Relaxed crystal structures

Tb2Se3 (Pnma), relaxed in r2SCAN:
{"group": "Pnma", "cell": {"a": 11.151, "b": 4.032, "c": 11.003}, "sites": [["Tb", "4c", 0.0126, 0.25, 0.1871], ["Tb", "4c", 0.1931, 0.25, 0.5023], ["Se", "4c", 0.1188, 0.25, 0.944], ["Se", "4c", 0.2738, 0.25, 0.1953], ["Se", "4c", 0.4547, 0.25, 0.8739]]}

Sm2Te3 (Pnma), relaxed in r2SCAN:
{"group": "Pnma", "cell": {"a": 12.192, "b": 4.372, "c": 11.994}, "sites": [["Sm", "4c", 0.0165, 0.25, 0.1876], ["Sm", "4c", 0.1955, 0.25, 0.4985], ["Te", "4c", 0.1184, 0.25, 0.9437], ["Te", "4c", 0.2756, 0.25, 0.1956], ["Te", "4c", 0.457, 0.25, 0.8758]]}

Pm2Se3 (Pnma), relaxed in r2SCAN:
{"group": "Pnma", "cell": {"a": 11.416, "b": 4.143, "c": 11.16}, "sites": [["Pm", "4c", 0.0115, 0.25, 0.1868], ["Pm", "4c", 0.1932, 0.25, 0.5029], ["Se", "4c", 0.1198, 0.25, 0.9441], ["Se", "4c", 0.2723, 0.25, 0.198], ["Se", "4c", 0.4547, 0.25, 0.8741]]}

Nd2S3 (Pnma), relaxed in r2SCAN:
{"group": "Pnma", "cell": {"a": 7.514, "b": 4.055, "c": 15.687}, "sites": [["Nd", "4c", 0.1444, 0.25, 0.2041], ["Nd", "4c", 0.2648, 0.25, 0.956], ["S", "4c", 0.0098, 0.25, 0.3911], ["S", "4c", 0.1466, 0.25, 0.7811], ["S", "4c", 0.374, 0.25, 0.5673]]}

Nd2S3 (Pnma), relaxed in r2SCAN:
{"group": "Pnma", "cell": {"a": 11.035, "b": 4.035, "c": 10.753}, "sites": [["Nd", "4c", 0.009, 0.25, 0.1864], ["Nd", "4c", 0.192, 0.25, 0.505], ["S", "4c", 0.1202, 0.25, 0.9448], ["S", "4c", 0.271, 0.25, 0.199], ["S", "4c", 0.454, 0.25, 0.8735]]}

Ho2Te3 (Fddd), relaxed in r2SCAN:
{"group": "Fddd", "origin": 2, "cell": {"a": 8.703, "b": 12.252, "c": 25.997}, "sites": [["Ho", "16g", 0.125, 0.125, 0.0419], ["Ho", "16g", 0.125, 0.125, 0.376], ["Te", "16e", 0.3744, 0.125, 0.125], ["Te", "32h", 0.1221, 0.3745, 0.2075]]}
